Relaxed crystal structures

Al3SnGeSb3 (R3m), relaxed in r2SCAN+rVV10:
{"group": "R3m", "cell": {"a": 4.346, "c": 42.708}, "sites": [["Ge", "3a", 0, 0, 0], ["Sb", "3a", 0, 0, 0.0622], ["Al", "3a", 0, 0, 0.7495], ["Sb", "3a", 0, 0, 0.8119], ["Al", "3a", 0, 0, 0.4996], ["Sb", "3a", 0, 0, 0.5619], ["Al", "3a", 0, 0, 0.2498], ["Sn", "3a", 0, 0, 0.3127]]}

Pt2SnSb2Te (P21), relaxed in r2SCAN+rVV10:
{"group": "P2_1", "cell": {"a": 6.496, "b": 6.491, "c": 6.501, "beta": 90.4}, "sites": [["Pt", "2a", -0.0038, 0, 0.7504], ["Pt", "2a", 0.4993, 0.0031, 0.2464], ["Sn", "2a", 0.3725, 0.3739, 0.1209], ["Te", "2a", 0.6263, 0.6264, 0.3749], ["Sb", "2a", 0.1236, 0.6244, 0.6285], ["Sb", "2a", 0.8746, 0.3746, 0.877]]}

Nb2FeCoSnSb (R3m), relaxed in r2SCAN+rVV10:
{"group": "R3m", "cell": {"a": 4.182, "c": 20.459}, "sites": [["Fe", "3a", 0, 0, 0], ["Co", "3a", 0, 0, 0.5035], ["Sn", "3a", 0, 0, 0.1265], ["Sb", "3a", 0, 0, 0.6273], ["Nb", "3a", 0, 0, 0.3767], ["Nb", "3a", 0, 0, 0.8769]]}

Ta2FeCoSnSb (R3m), relaxed in r2SCAN+rVV10:
{"group": "R3m", "cell": {"a": 4.174, "c": 20.421}, "sites": [["Fe", "3a", 0, 0, 0], ["Co", "3a", 0, 0, 0.5034], ["Sn", "3a", 0, 0, 0.1264], ["Sb", "3a", 0, 0, 0.6272], ["Ta", "3a", 0, 0, 0.3768], ["Ta", "3a", 0, 0, 0.8767]]}

Al4SnGeSb4 (R3m), relaxed in r2SCAN+rVV10:
{"group": "R3m", "cell": {"a": 4.348, "c": 53.372}, "sites": [["Ge", "3a", 0, 0, 0], ["Sb", "3a", 0, 0, 0.0498], ["Al", "3a", 0, 0, 0.1997], ["Sb", "3a", 0, 0, 0.2495], ["Al", "3a", 0, 0, 0.3996], ["Sb", "3a", 0, 0, 0.4495], ["Al", "3a", 0, 0, 0.5998], ["Sn", "3a", 0, 0, 0.6502], ["Al", "3a", 0, 0, 0.7997], ["Sb", "3a", 0, 0, 0.8495]]}

Al7Sn2GeSiSb7 (P3m1), relaxed in r2SCAN+rVV10:
{"group": "P3m1", "cell": {"a": 4.338, "c": 31.964}, "sites": [["Ge", "1a", 0, 0, -0.0002], ["Sb", "1a", 0, 0, 0.0828], ["Al", "1b", "1/3", "2/3", 0.1106], ["Sb", "1b", "1/3", "2/3", 0.1938], ["Al", "1c", "2/3", "1/3", 0.2221], ["Sb", "1c", "2/3", "1/3", 0.3052], ["Al", "1a", 0, 0, 0.3337], ["Sn", "1a", 0, 0, 0.4179], ["Si", "1b", "1/3", "2/3", 0.4443], ["Sb", "1b", "1/3", "2/3", 0.5256], ["Al", "1c", "2/3", "1/3", 0.5536], ["Sb", "1c", "2/3", "1/3", 0.6368], ["Al", "1a", 0, 0, 0.6651], ["Sb", "1a", 0, 0, 0.7482], ["Al", "1b", "1/3", "2/3", 0.7764], ["Sb", "1b", "1/3", "2/3", 0.8596], ["Al", "1c", "2/3", "1/3", 0.888], ["Sn", "1c", "2/3", "1/3", 0.9721]]}

Ta2OsIrSnSb (R3m), relaxed in r2SCAN+rVV10:
{"group": "R3m", "cell": {"a": 4.37, "c": 21.377}, "sites": [["Os", "3a", 0, 0, 0], ["Ir", "3a", 0, 0, 0.5027], ["Sn", "3a", 0, 0, 0.1258], ["Sb", "3a", 0, 0, 0.6273], ["Ta", "3a", 0, 0, 0.3767], ["Ta", "3a", 0, 0, 0.8761]]}

AlSnGeSb (R3m), relaxed in r2SCAN+rVV10:
{"group": "R3m", "cell": {"a": 4.339, "c": 21.218}, "sites": [["Sn", "3a", 0, 0, 0], ["Sb", "3a", 0, 0, 0.1336], ["Al", "3a", 0, 0, 0.5092], ["Ge", "3a", 0, 0, 0.6262]]}
